Relaxed surfaces of CaRuO4 (Cmcm)

Miller indices refer to the conventional cell with roughly a = 3.8 Å, b = 14.7 Å, c = 5.4 Å. A slab's termination, or an adsorbate's site, needn't be the most stable one. Unless it was free, the lattice is the bulk crystal's, which may come from another functional.

A (010) slab (4 Ca, 16 O and 4 Ru atoms), relaxed in RPBE with the first 12 atoms held:
24
Lattice="5.5131 0 0 0 7.6716 0 0 0 22.7324" pbc="T T F"
O 2.821 0.037 10.199
O 5.448 0.037 10.199
O 2.821 3.873 10.199
O 5.448 3.873 10.199
Ca 1.378 1.961 10.521
Ca 1.378 5.797 10.521
Ca 4.135 0.013 12.211
Ca 4.135 3.849 12.211
O 0.065 1.938 12.533
O 2.692 1.938 12.533
O 0.065 5.773 12.533
O 2.692 5.773 12.533
O 4.127 3.774 7.184
O 4.127 7.61 7.184
Ru 4.134 0.124 8.871
O 4.139 1.962 8.948
Ru 4.134 3.959 8.871
O 4.139 5.798 8.948
O 1.382 0.012 13.785
O 1.382 3.848 13.785
Ru 1.378 1.851 13.862
Ru 1.378 5.687 13.862
O 1.371 2.036 15.548
O 1.371 5.872 15.548

A (010) slab (4 Ca, 16 O and 4 Ru atoms), relaxed in RPBE with the first 12 atoms held:
24
Lattice="5.5131 0 0 0 7.6716 0 0 0 22.7324" pbc="T T F"
O 4.127 3.774 5.934
O 4.127 7.61 5.934
Ru 4.134 0.124 7.621
Ru 4.134 3.959 7.621
O 4.139 1.962 7.698
O 4.139 5.798 7.698
O 2.821 0.037 8.949
O 5.448 0.037 8.949
O 2.821 3.873 8.949
O 5.448 3.873 8.949
Ca 1.378 1.961 9.271
Ca 1.378 5.797 9.271
Ca 4.137 0.039 10.979
Ca 4.137 3.874 10.979
O 2.815 1.958 11.335
O 5.464 1.958 11.341
O 2.815 5.794 11.335
O 5.464 5.794 11.341
O 1.391 0.041 12.404
O 1.391 3.876 12.404
Ru 1.385 1.953 12.525
Ru 1.385 5.789 12.525
O 1.384 1.966 14.227
O 1.384 5.802 14.227

A (010) slab with O added as an adsorbate (4 Ca, 17 O and 4 Ru atoms), relaxed in RPBE with the first 12 atoms held:
25
Lattice="5.5131 0 0 0 7.6716 0 0 0 22.7324" pbc="T T F"
O 4.127 3.774 5.934
O 4.127 7.61 5.934
Ru 4.134 0.124 7.621
Ru 4.134 3.959 7.621
O 4.139 1.962 7.698
O 4.139 5.798 7.698
O 2.821 0.037 8.949
O 5.448 0.037 8.949
O 2.821 3.873 8.949
O 5.448 3.873 8.949
Ca 1.378 1.961 9.271
Ca 1.378 5.797 9.271
Ca 4.286 0.03 10.995
Ca 4.002 3.866 11.077
O 0.053 2.236 11.303
O 0.05 5.503 11.306
O 2.775 1.742 11.381
O 2.772 5.995 11.375
O 0.761 0.033 12.209
Ru 1.363 1.855 12.574
Ru 1.364 5.875 12.574
O 1.885 3.871 12.729
O 3.162 3.876 13.3
O 1.233 1.726 14.241
O 1.232 6.016 14.24

A (010) slab with O added as an adsorbate (4 Ca, 17 O and 4 Ru atoms), relaxed in RPBE with the first 12 atoms held:
25
Lattice="5.5131 0 0 0 7.6716 0 0 0 22.7324" pbc="T T F"
O 4.127 3.774 5.934
O 4.127 7.61 5.934
Ru 4.134 0.124 7.621
Ru 4.134 3.959 7.621
O 4.139 1.962 7.698
O 4.139 5.798 7.698
O 2.821 0.037 8.949
O 5.448 0.037 8.949
O 2.821 3.873 8.949
O 5.448 3.873 8.949
Ca 1.378 1.961 9.271
Ca 1.378 5.797 9.271
Ca 4.169 0.064 11.021
Ca 4.179 3.845 11.025
O 2.761 1.962 11.132
O 0.043 1.949 11.271
O 5.479 5.796 11.352
O 2.819 5.787 11.464
O 1.305 0.045 12.547
Ru 1.476 1.954 12.507
O 1.289 3.864 12.544
Ru 1.351 5.79 12.615
O 3.081 1.954 13.803
O 1.356 5.788 14.314
O 1.881 1.969 14.44

A (010) slab (4 Ca, 16 O and 4 Ru atoms), relaxed in RPBE with the first 12 atoms held:
24
Lattice="5.5131 0 0 0 7.6716 0 0 0 22.7324" pbc="T T F"
O 4.127 3.774 5.934
O 4.127 7.61 5.934
Ru 4.134 0.124 7.621
Ru 4.134 3.959 7.621
O 4.139 1.962 7.698
O 4.139 5.798 7.698
O 2.821 0.037 8.949
O 5.448 0.037 8.949
O 2.821 3.873 8.949
O 5.448 3.873 8.949
Ca 1.378 1.961 9.271
Ca 1.378 5.797 9.271
Ca 4.335 0.037 11.055
Ca 3.937 3.873 11.058
O 5.504 2.204 11.331
O 5.504 5.542 11.339
O 2.771 6.038 11.343
O 2.771 1.709 11.351
O 0.791 0.039 12.358
O 1.972 3.875 12.369
Ru 1.374 1.954 12.546
Ru 1.379 5.789 12.546
O 1.352 1.967 14.224
O 1.37 5.795 14.224

A (010) slab with Cl added as an adsorbate (4 Ca, 1 Cl, 16 O and 4 Ru atoms), relaxed in RPBE with the first 12 atoms held:
25
Lattice="5.5131 0 0 0 7.6716 0 0 0 22.7324" pbc="T T F"
O 4.127 3.774 5.934
O 4.127 7.61 5.934
Ru 4.134 0.124 7.621
Ru 4.134 3.959 7.621
O 4.139 1.962 7.698
O 4.139 5.798 7.698
O 2.821 0.037 8.949
O 5.448 0.037 8.949
O 2.821 3.873 8.949
O 5.448 3.873 8.949
Ca 1.378 1.961 9.271
Ca 1.378 5.797 9.271
O 2.743 5.652 11.134
Ca 4.038 7.628 11.082
O 2.871 2.145 11.306
Ca 4.338 3.963 11.303
O 0.123 5.983 11.265
O 0.111 1.618 11.445
O 0.952 3.831 12.294
O 2.13 0.029 12.479
Ru 1.547 1.816 12.569
Ru 1.484 5.62 12.563
Cl 3.463 4.812 13.85
O 0.869 6.072 14.06
O 1.513 2.017 14.23
